Relaxed structures: Zn0.625Mg0.375Se/Cd0.25Mg0.75S on GaAs(110)

Each layer is strained to the substrate's lattice, and an alloy is one quasirandom cell.

A superlattice of the two layers (Cd8Mg36S32Se32Zn20), relaxed in r2SCAN:
128
Lattice="7.9917 0 0 0 11.302 0 0 0 32.8135" pbc="T T T"
Zn 0.003 0.078 1.003
Zn 4.001 0.087 0.952
Se 1.951 4.279 1.049
Zn 0.003 5.747 0.981
Mg 3.997 5.772 0.992
Se 2.003 9.972 1.03
Se 5.996 9.967 1.014
Se 6.045 4.285 1.058
Se 3.998 1.516 2.937
Se 0.001 1.449 3.041
Se 0.002 7.157 2.996
Zn 6.018 8.606 3.046
Zn 1.975 2.883 3.052
Zn 6.019 2.883 3.055
Se 3.997 7.226 3.073
Zn 1.975 8.606 3.053
Zn 0.002 0.115 5.098
Mg 3.998 0.153 5.08
Se 1.999 4.149 5.145
Se 5.995 4.15 5.147
Mg 0.001 5.688 5.1
Mg 3.997 5.691 5.104
Se 1.951 9.97 5.079
Se 6.044 9.969 5.075
Se 0 1.419 7.201
Zn 1.975 2.858 7.245
Zn 6.018 2.858 7.244
Se 0 7.046 7.247
Se 3.997 7.114 7.189
Mg 1.976 8.6 7.219
Mg 6.016 8.603 7.221
Se 3.997 1.481 7.267
Zn 0.001 0.11 9.289
Zn 4.001 0.119 9.3
Se 1.944 4.241 9.279
Se 6.048 4.241 9.278
Mg 3.996 5.727 9.29
Zn 7.991 5.703 9.283
Se 2.001 10.02 9.33
Se 5.995 10.015 9.341
Se -0.001 1.462 11.324
Se 3.996 1.532 11.273
Zn 1.973 2.883 11.316
Zn 6.018 2.884 11.313
Se 0 7.153 11.267
Se 3.995 7.223 11.346
Zn 1.973 8.604 11.323
Zn 6.018 8.604 11.344
Mg 3.994 0.139 13.388
Zn 7.991 0.101 13.357
Se 1.999 4.17 13.404
Se 5.99 4.176 13.394
Mg 0 5.708 13.38
Mg 3.993 5.711 13.392
Se 1.949 9.949 13.37
Se 6.04 9.947 13.395
Se 7.987 1.483 15.399
Zn 2 2.889 15.514
Zn 5.987 2.891 15.495
Se 3.994 7.047 15.528
Se 7.987 7.041 15.531
Mg 1.99 8.563 15.515
Se 3.996 1.471 15.561
Mg 5.995 8.569 15.55
S 1.991 4.181 17.474
S 5.999 4.168 17.46
Mg 4.001 5.555 17.579
Mg 7.985 5.562 17.595
S 5.927 9.798 17.637
S 2.055 9.856 17.553
Mg 4.007 11.275 17.643
Cd 7.969 11.288 17.566
Cd 2.009 2.812 19.615
Cd 5.979 2.817 19.611
S 4.06 6.898 19.62
S 7.93 6.915 19.629
Cd 2.006 8.392 19.624
Mg 5.988 8.394 19.638
S 3.995 1.256 19.69
S 7.988 1.302 19.713
S 2 4.234 21.72
S 5.988 4.223 21.724
Mg 4 5.61 21.686
Mg 7.985 5.61 21.695
S 1.998 9.834 21.723
S 5.991 9.782 21.666
Mg 4.008 11.215 21.718
Mg 7.978 11.206 21.696
S 7.987 1.395 23.63
S 4 1.346 23.705
Mg 2.009 2.771 23.678
Mg 5.982 2.771 23.679
S 3.995 6.998 23.687
S 7.988 7.007 23.702
Mg 2 8.388 23.681
Mg 5.987 8.398 23.682
S 5.994 4.205 25.65
S 1.998 4.217 25.652
Mg 4.002 5.605 25.694
Mg 7.986 5.606 25.709
S 5.928 9.742 25.714
S 2.057 9.796 25.657
Mg 4.008 11.237 25.705
Cd 7.973 11.238 25.705
S 3.997 1.237 27.76
S 7.991 1.293 27.839
Cd 2.015 2.811 27.761
Cd 5.977 2.815 27.766
S 4.063 6.908 27.756
S 7.932 6.92 27.771
Cd 2.007 8.396 27.766
Mg 5.991 8.398 27.752
Mg 4.003 5.604 29.812
Mg 7.987 5.602 29.832
S 5.999 9.806 29.755
S 1.995 9.859 29.839
Mg 4.011 11.222 29.812
Mg 7.979 11.223 29.843
S 2.002 4.224 29.869
S 5.992 4.21 29.884
S -0.001 1.338 31.839
S 4.001 1.357 31.798
Mg 1.989 2.742 31.809
Mg 6.006 2.743 31.827
S 0 7.024 31.83
S 3.998 7.072 31.76
Mg 1.987 8.431 31.799
Mg 6.007 8.436 31.768
